Relaxed surfaces of InSnO2 (R-3m)

Miller indices refer to the conventional cell with roughly a = 3.3 Å, c = 20.5 Å. A slab's termination, or an adsorbate's site, needn't be the most stable one. Unless it was free, the lattice is the bulk crystal's, which may come from another functional.

A (01-15) slab with O added as an adsorbate (In8O17Sn8), relaxed in RPBE with the first 21 atoms held:
33
Lattice="6.7068 0 0 1.6767 8.4522 0 0 0 23.8632" pbc="T T F"
In 1.685 8.11 5.504
O 3.264 6.109 6.212
O 6.817 6.095 6.199
Sn 5.037 4.821 6.289
Sn 1.689 4.607 6.498
O 1.682 8.254 7.909
O 5.06 8.295 8.239
In 3.368 6.942 8.338
In 6.721 6.916 8.332
O 5.039 5.392 8.363
O 1.681 5.348 8.476
Sn 6.652 1.8 9.367
Sn 3.517 1.544 9.55
O 3.344 6.584 10.51
O 6.729 6.585 10.524
In 5.02 5.143 10.645
In 1.69 5.109 10.685
O 3.367 3.672 10.818
O 6.688 3.665 10.801
Sn 1.513 0.266 11.742
Sn 5.088 0.013 11.931
O 5.048 4.852 12.853
O 1.743 7.805 12.867
In 3.36 3.259 12.973
In 6.713 3.265 12.98
O 1.671 4.747 12.966
O 1.687 1.883 13.083
O 5.041 1.899 13.334
Sn 5.036 5.549 14.853
Sn 1.684 5.371 15.014
O 6.594 4.047 15.117
O 3.471 4.059 15.097
In 5.089 2.055 15.817

A (01-15) slab with O added as an adsorbate (In8O17Sn8), relaxed in RPBE with the first 21 atoms held:
33
Lattice="6.7068 0 0 1.6767 8.4522 0 0 0 23.8632" pbc="T T F"
In 1.685 8.11 5.504
O 3.264 6.109 6.212
O 6.817 6.095 6.199
Sn 5.037 4.821 6.289
Sn 1.689 4.607 6.498
O 1.682 8.254 7.909
O 5.06 8.295 8.239
In 3.368 6.942 8.338
In 6.721 6.916 8.332
O 5.039 5.392 8.363
O 1.681 5.348 8.476
Sn 6.652 1.8 9.367
Sn 3.517 1.544 9.55
O 3.344 6.584 10.51
O 6.729 6.585 10.524
In 5.02 5.143 10.645
In 1.69 5.109 10.685
O 3.367 3.672 10.818
O 6.688 3.665 10.801
Sn 1.513 0.266 11.742
Sn 5.088 0.013 11.931
O 4.904 7.955 12.622
O 5.022 4.796 12.85
In 3.326 3.246 12.969
In 6.675 3.293 12.988
O 1.656 4.829 12.966
O 1.607 1.921 13.06
O 5.02 1.886 13.335
Sn 4.997 5.599 14.804
O 3.43 4.038 15.09
O 6.583 4.066 15.115
Sn 1.658 5.323 15.061
In 4.996 2.075 15.806

A (01-15) slab with Cl added as an adsorbate (ClIn8O16Sn8), relaxed in RPBE with the first 21 atoms held:
33
Lattice="6.7068 0 0 1.6767 8.4522 0 0 0 23.8632" pbc="T T F"
In 1.685 8.11 5.504
O 3.264 6.109 6.212
O 6.817 6.095 6.199
Sn 5.037 4.821 6.289
Sn 1.689 4.607 6.498
O 1.682 8.254 7.909
O 5.06 8.295 8.239
In 3.368 6.942 8.338
In 6.721 6.916 8.332
O 5.039 5.392 8.363
O 1.681 5.348 8.476
Sn 6.652 1.8 9.367
Sn 3.517 1.544 9.55
O 3.344 6.584 10.51
O 6.729 6.585 10.524
In 5.02 5.143 10.645
In 1.69 5.109 10.685
O 3.367 3.672 10.818
O 6.688 3.665 10.801
Sn 1.513 0.266 11.742
Sn 5.088 0.013 11.931
O 5.033 4.924 12.837
In 3.309 3.348 12.977
In 6.713 3.381 12.988
O 1.667 4.914 13.049
O 1.638 2.027 13.153
O 5.016 2.178 13.743
Sn 5.019 5.999 14.622
Sn 1.669 5.615 15.06
O 3.522 4.38 15.22
O 6.505 4.401 15.236
In 5.016 2.878 15.747
Cl 5.022 1.656 17.758

A (01-15) slab with Cl added as an adsorbate (ClIn8O16Sn8), relaxed in RPBE with the first 21 atoms held:
33
Lattice="6.7068 0 0 1.6767 8.4522 0 0 0 23.8632" pbc="T T F"
In 1.685 8.11 5.504
O 3.264 6.109 6.212
O 6.817 6.095 6.199
Sn 5.037 4.821 6.289
Sn 1.689 4.607 6.498
O 1.682 8.254 7.909
O 5.06 8.295 8.239
In 3.368 6.942 8.338
In 6.721 6.916 8.332
O 5.039 5.392 8.363
O 1.681 5.348 8.476
Sn 6.652 1.8 9.367
Sn 3.517 1.544 9.55
O 3.344 6.584 10.51
O 6.729 6.585 10.524
In 5.02 5.143 10.645
In 1.69 5.109 10.685
O 3.367 3.672 10.818
O 6.688 3.665 10.801
Sn 1.513 0.266 11.742
Sn 5.088 0.013 11.931
O 1.69 1.968 12.914
O 5.068 4.854 12.904
In 3.372 3.307 12.974
In 6.708 3.292 12.97
O 1.654 4.799 13.037
O 5.036 1.896 13.25
Cl 3.188 7.617 13.995
Sn 5.095 5.396 14.998
O 6.609 3.759 15.139
O 3.488 3.92 15.126
Sn 1.678 5.133 15.206
In 5.146 1.861 15.747
